Relaxed structures from a DFT study of Li vacancy in LiAl (Fd-3m)

They can include metastable forms and reference structures, such as a clean host or a free molecule. Learned potentials proposed many of the starting structures, and made any amorphous part.

A periodic cell (Al54Li53), relaxed in r2SCAN:
107
Lattice="0 9.5155 9.5155 9.5155 0 9.5155 9.5155 9.5155 0" pbc="T T T"
Al 0 0.001 -0.001
Al 4.758 4.758 1.544
Al 1.607 1.608 1.607
Al 7.908 7.909 1.607
Al 6.309 3.207 3.207
Al 3.207 6.309 3.206
Li 9.516 9.516 3.169
Li 3.314 3.315 3.313
Li 6.202 6.202 3.314
Li 7.905 7.905 4.748
Li 11.127 11.127 4.748
Al 4.758 1.545 4.757
Al 1.545 4.758 4.757
Al 7.971 4.759 4.757
Al 11.102 7.929 4.756
Al 4.758 7.971 4.757
Al 7.929 11.103 4.756
Li 6.202 3.314 6.201
Li 3.314 6.203 6.201
Al 3.207 3.208 6.308
Al 6.308 6.309 6.308
Al 12.687 6.345 6.344
Al 9.516 9.516 6.338
Al 6.344 12.687 6.344
Li 9.52 6.352 6.351
Li 6.351 9.52 6.351
Li 12.68 9.511 6.35
Li 9.512 12.68 6.351
Al 7.908 1.608 7.907
Li 7.905 4.749 7.904
Al 11.102 4.757 7.928
Al 1.608 7.909 7.908
Li 4.748 7.905 7.904
Al 7.917 7.918 7.917
Li 11.096 7.936 7.935
Al 14.275 7.929 7.928
Al 4.756 11.103 7.928
Li 7.935 11.096 7.934
Al 11.114 11.114 7.917
Li 14.283 11.127 7.904
Al 7.929 14.275 7.928
Li 11.127 14.283 7.904
Al 4.758 4.758 7.97
Li 9.516 3.17 9.515
Al 9.516 6.339 9.515
Li 6.351 6.352 9.519
Li 12.68 6.351 9.511
Li 3.17 9.516 9.515
Al 6.339 9.516 9.515
Li 9.515 9.516 9.515
Al 12.692 9.516 9.515
Li 15.861 9.516 9.515
Li 6.351 12.68 9.511
Al 9.516 12.692 9.515
Li 12.681 12.68 9.519
Al 15.859 12.688 9.524
Li 9.516 15.861 9.515
Al 12.687 15.86 9.524
Li 11.127 4.748 11.126
Al 7.929 4.757 11.102
Al 4.756 7.929 11.102
Li 7.935 7.935 11.095
Al 11.114 7.918 11.113
Li 14.283 7.905 11.126
Li 4.748 11.127 11.126
Al 7.917 11.114 11.113
Li 11.096 11.097 11.095
Al 14.275 11.103 11.102
Li 17.446 11.101 11.1
Li 7.905 14.283 11.126
Al 11.103 14.275 11.102
Li 14.273 14.274 11.095
Li 11.1 17.446 11.1
Al 6.344 6.345 12.686
Li 9.511 6.351 12.679
Li 6.351 9.512 12.679
Al 9.516 9.516 12.691
Li 12.68 9.52 12.679
Al 15.86 9.525 12.687
Li 9.52 12.68 12.679
Al 12.687 12.687 12.686
Li 15.86 12.687 12.686
Al 19.021 12.688 12.687
Al 9.525 15.86 12.686
Li 12.686 15.86 12.686
Al 12.687 19.022 12.687
Al 7.929 7.929 14.274
Li 11.127 7.905 14.282
Li 7.905 11.127 14.282
Al 11.103 11.103 14.274
Li 14.274 11.096 14.273
Li 11.096 14.274 14.273
Al 14.273 14.274 14.273
Li 17.451 14.274 14.273
Li 14.273 17.451 14.273
Li 9.516 9.516 15.861
Al 12.687 9.525 15.859
Al 9.525 12.688 15.859
Li 12.686 12.687 15.86
Li 15.86 15.86 15.86
Al 19.022 15.86 15.859
Al 15.859 19.022 15.859
Li 11.1 11.101 17.445
Li 17.446 17.447 17.446
Li 14.273 14.274 17.451
Al 12.687 12.687 19.021
Al 15.86 15.86 19.021
